Relaxed structures: Pm-3m MgAu(110) on Pm-3m ZrRh3(110)

4 cells of MgAu(110) on 3 of ZrRh3(110), with [001] along [1-11]; the film is strained by +4.4% and +4.4% in the plane and −3.3% along its normal. The learned potential PET-MAD placed the film on the substrate, for up to three pairs of terminations. DFT then relaxed up to 6 Å on each side of the interface, with the rest of the substrate held and the rest of the film rigid, and the same atoms of each slab alone.

The interface (20 Au, 20 Mg, 45 Rh and 15 Zr atoms), relaxed in r2SCAN+rVV10:
100
Lattice="3.9219 5.5464 0 -7.8438 5.5464 0 0 0 38.4" pbc="T T F"
Zr -3.92 2.772 7.739
Zr 0.002 2.772 7.739
Rh -3.921 5.54 7.668
Rh 0.001 5.54 7.668
Zr -3.92 8.318 7.739
Rh -3.921 11.086 7.668
Rh -1.961 4.156 8.914
Rh 1.961 4.156 8.914
Rh -5.882 6.929 8.913
Rh -1.96 6.929 8.913
Rh 1.962 6.929 8.913
Rh -1.961 9.703 8.914
Zr -0.001 0.001 10.349
Rh 0 2.772 10.325
Zr -3.923 5.547 10.349
Zr -0.001 5.547 10.349
Rh -3.922 8.319 10.325
Rh 0 8.319 10.325
Rh -1.961 1.387 11.723
Rh -1.961 4.156 11.724
Rh 1.961 4.156 11.724
Rh -5.883 6.934 11.723
Rh -1.961 6.934 11.723
Rh -1.961 9.702 11.724
Rh 0 0 13.102
Zr -3.922 2.773 13.102
Zr 0 2.773 13.102
Rh -3.922 5.546 13.102
Rh 0 5.546 13.102
Zr -3.922 8.32 13.102
Rh -1.961 1.387 14.489
Rh -5.883 4.16 14.489
Rh -1.961 4.16 14.489
Rh 1.961 4.16 14.489
Rh -5.883 6.933 14.489
Rh -1.961 6.933 14.489
Rh -3.922 2.773 15.891
Rh 0 2.776 15.874
Zr -3.912 5.542 15.877
Zr 0 5.55 15.872
Zr 3.915 5.55 15.89
Rh -3.919 8.319 15.854
Rh -1.969 1.416 17.241
Rh -1.958 4.133 17.23
Rh 1.951 4.161 17.242
Rh -5.886 6.939 17.218
Rh -1.948 6.939 17.246
Rh -1.952 9.695 17.223
Rh -0.004 5.572 18.647
Zr -3.927 8.331 18.561
Zr 0.026 2.773 18.663
Rh -7.823 5.547 18.661
Rh -3.925 5.515 18.659
Zr -0.017 8.305 18.731
Rh -5.923 4.19 19.929
Rh -1.942 4.24 19.914
Rh -5.78 6.912 19.933
Rh 1.985 6.863 19.913
Rh 1.965 4.174 19.961
Rh -2.07 6.903 19.976
Mg -0.133 5.594 21.471
Au -3.741 5.458 21.624
Au 0.288 2.707 21.652
Mg -4.162 8.342 21.674
Mg -2.395 2.832 22.034
Au -1.149 8.346 22.041
Mg -6.396 5.628 22.097
Au 2.716 5.588 22.142
Mg -2.373 6.827 23.915
Mg 1.551 4.084 23.995
Au -1.226 4.252 24.034
Mg -4.288 4.247 24.136
Au 0.489 6.85 24.055
Au -5.177 7.023 24.086
Au -3.378 9.584 24.092
Mg -0.38 1.495 24.172
Mg -2.408 2.838 26.301
Au 0.533 2.838 26.301
Mg -6.33 5.611 26.301
Au -3.389 5.611 26.301
Mg -0.447 5.611 26.301
Au 2.494 5.611 26.301
Mg -4.369 8.384 26.301
Au -1.428 8.384 26.301
Mg -0.448 1.455 28.52
Mg -4.37 4.228 28.52
Au -1.434 4.223 28.516
Mg 1.513 4.228 28.52
Au -5.356 6.996 28.516
Mg -2.409 7.002 28.52
Au 0.527 6.996 28.516
Au -3.395 9.769 28.516
Au 0.533 2.839 30.634
Au -3.389 5.612 30.634
Au 2.494 5.612 30.634
Au -1.427 8.386 30.634
Mg -2.411 2.84 30.751
Mg -6.333 5.613 30.751
Mg -0.45 5.613 30.751
Mg -4.372 8.386 30.751

The strained slab of Pm-3m MgAu(110) alone (20 Au and 20 Mg atoms), relaxed in r2SCAN+rVV10:
40
Lattice="3.9219 5.5464 0 -7.8438 5.5464 0 0 0 22.4" pbc="T T F"
Mg -2.448 2.877 6.752
Mg -6.333 5.623 6.752
Mg -0.45 5.623 6.752
Mg -4.409 8.424 6.752
Au 0.489 2.828 6.885
Au -3.383 5.672 6.886
Au 2.496 5.672 6.886
Au -1.476 8.374 6.885
Mg -0.469 1.477 9.026
Mg -4.391 4.25 8.991
Au -1.449 4.25 8.962
Mg 1.491 4.25 8.992
Au -5.369 7.022 8.961
Mg -2.429 7.024 9.027
Au 0.513 7.023 8.96
Au -3.41 9.796 8.962
Mg -2.434 2.867 11.201
Au 0.507 2.867 11.201
Mg -6.356 5.64 11.201
Au -3.415 5.64 11.201
Mg -0.473 5.64 11.201
Au 2.468 5.64 11.201
Mg -4.395 8.413 11.201
Au -1.454 8.413 11.201
Mg -0.474 1.484 13.42
Mg -4.396 4.257 13.42
Au -1.46 4.251 13.416
Mg 1.487 4.257 13.42
Au -5.381 7.025 13.416
Mg -2.435 7.03 13.42
Au 0.501 7.025 13.416
Au -3.421 9.798 13.416
Au 0.507 2.868 15.535
Au -3.414 5.641 15.535
Au 2.469 5.641 15.535
Au -1.453 8.414 15.535
Mg -2.437 2.868 15.651
Mg -6.359 5.642 15.651
Mg -0.476 5.642 15.651
Mg -4.398 8.415 15.651

The interface (20 Au, 20 Mg, 45 Rh and 15 Zr atoms), relaxed in r2SCAN+rVV10:
100
Lattice="3.9219 5.5464 0 -7.8438 5.5464 0 0 0 38.4" pbc="T T F"
Rh -1.961 1.417 7.59
Rh -1.958 4.128 7.589
Rh 1.963 4.129 7.589
Rh -5.883 6.964 7.59
Rh -1.961 6.964 7.59
Rh -1.958 9.675 7.589
Zr 0 0.002 8.81
Rh -3.921 2.775 8.847
Rh 0.001 2.775 8.847
Zr -3.922 5.549 8.81
Zr -0.001 5.549 8.81
Rh -3.921 8.322 8.847
Rh -5.883 4.171 10.225
Rh -1.961 4.171 10.225
Rh 1.961 4.172 10.225
Rh -5.882 6.923 10.224
Rh -1.96 6.923 10.224
Rh 1.962 6.923 10.224
Rh 0 0.001 11.605
Zr -3.923 2.776 11.6
Zr -0.001 2.776 11.6
Rh -3.922 5.547 11.605
Rh 0 5.547 11.605
Zr -3.923 8.322 11.6
Rh -1.961 1.387 12.977
Rh -5.883 4.16 12.977
Rh -1.961 4.16 12.977
Rh 1.961 4.16 12.977
Rh -5.883 6.933 12.977
Rh -1.961 6.933 12.977
Zr 0 0 14.364
Rh -3.922 2.773 14.364
Rh 0 2.773 14.364
Zr -3.922 5.546 14.364
Zr 0 5.546 14.364
Rh -3.922 8.32 14.364
Rh -1.959 1.39 15.749
Rh -1.967 4.156 15.747
Rh 1.954 4.155 15.748
Rh -5.881 6.94 15.746
Rh -1.963 6.938 15.749
Rh -1.96 9.704 15.749
Zr -0.011 2.779 17.13
Rh -7.838 5.545 17.093
Rh -0.012 5.545 17.106
Rh -3.923 5.551 17.113
Zr -3.91 8.316 17.116
Zr -0.002 8.317 17.109
Rh -1.96 1.408 18.547
Rh 1.956 4.12 18.547
Rh -1.977 4.165 18.59
Rh -5.887 6.962 18.584
Rh -1.954 6.956 18.587
Rh -1.94 9.671 18.577
Zr -7.831 5.537 19.653
Zr 0.032 5.531 19.696
Zr -3.949 5.564 19.717
Rh -0.044 2.749 19.944
Rh -3.886 2.773 19.909
Rh -3.968 8.352 19.941
Au -5.78 4.145 21.534
Au 2.151 6.769 21.556
Mg -2.125 3.976 21.713
Mg -6.053 7.174 21.663
Au -3.052 6.883 22.065
Au 0.679 4.251 22.15
Mg -0.443 7.244 22.234
Mg -4.46 9.712 22.243
Mg -4.333 5.459 23.964
Mg -0.396 2.721 24.084
Au -1.426 5.489 24.12
Au -7.104 5.698 24.069
Au -3.19 2.907 24.248
Mg 1.582 5.699 24.213
Au -5.331 8.199 24.223
Mg -2.381 8.459 24.223
Au -1.462 1.511 26.39
Au -5.384 4.284 26.39
Mg -2.442 4.284 26.39
Au 0.499 4.284 26.39
Mg -6.364 7.057 26.39
Au -3.423 7.058 26.39
Mg -0.481 7.058 26.39
Mg -4.403 9.831 26.39
Au -3.429 2.896 28.605
Mg -0.482 2.901 28.609
Au -7.35 5.669 28.605
Mg -4.404 5.675 28.609
Au -1.468 5.669 28.605
Mg 1.479 5.675 28.609
Au -5.389 8.442 28.605
Mg -2.443 8.448 28.609
Au -1.461 1.512 30.723
Au -5.383 4.285 30.723
Au 0.5 4.285 30.723
Au -3.422 7.059 30.723
Mg -2.445 4.286 30.84
Mg -6.367 7.059 30.84
Mg -0.484 7.059 30.84
Mg -4.406 9.832 30.84
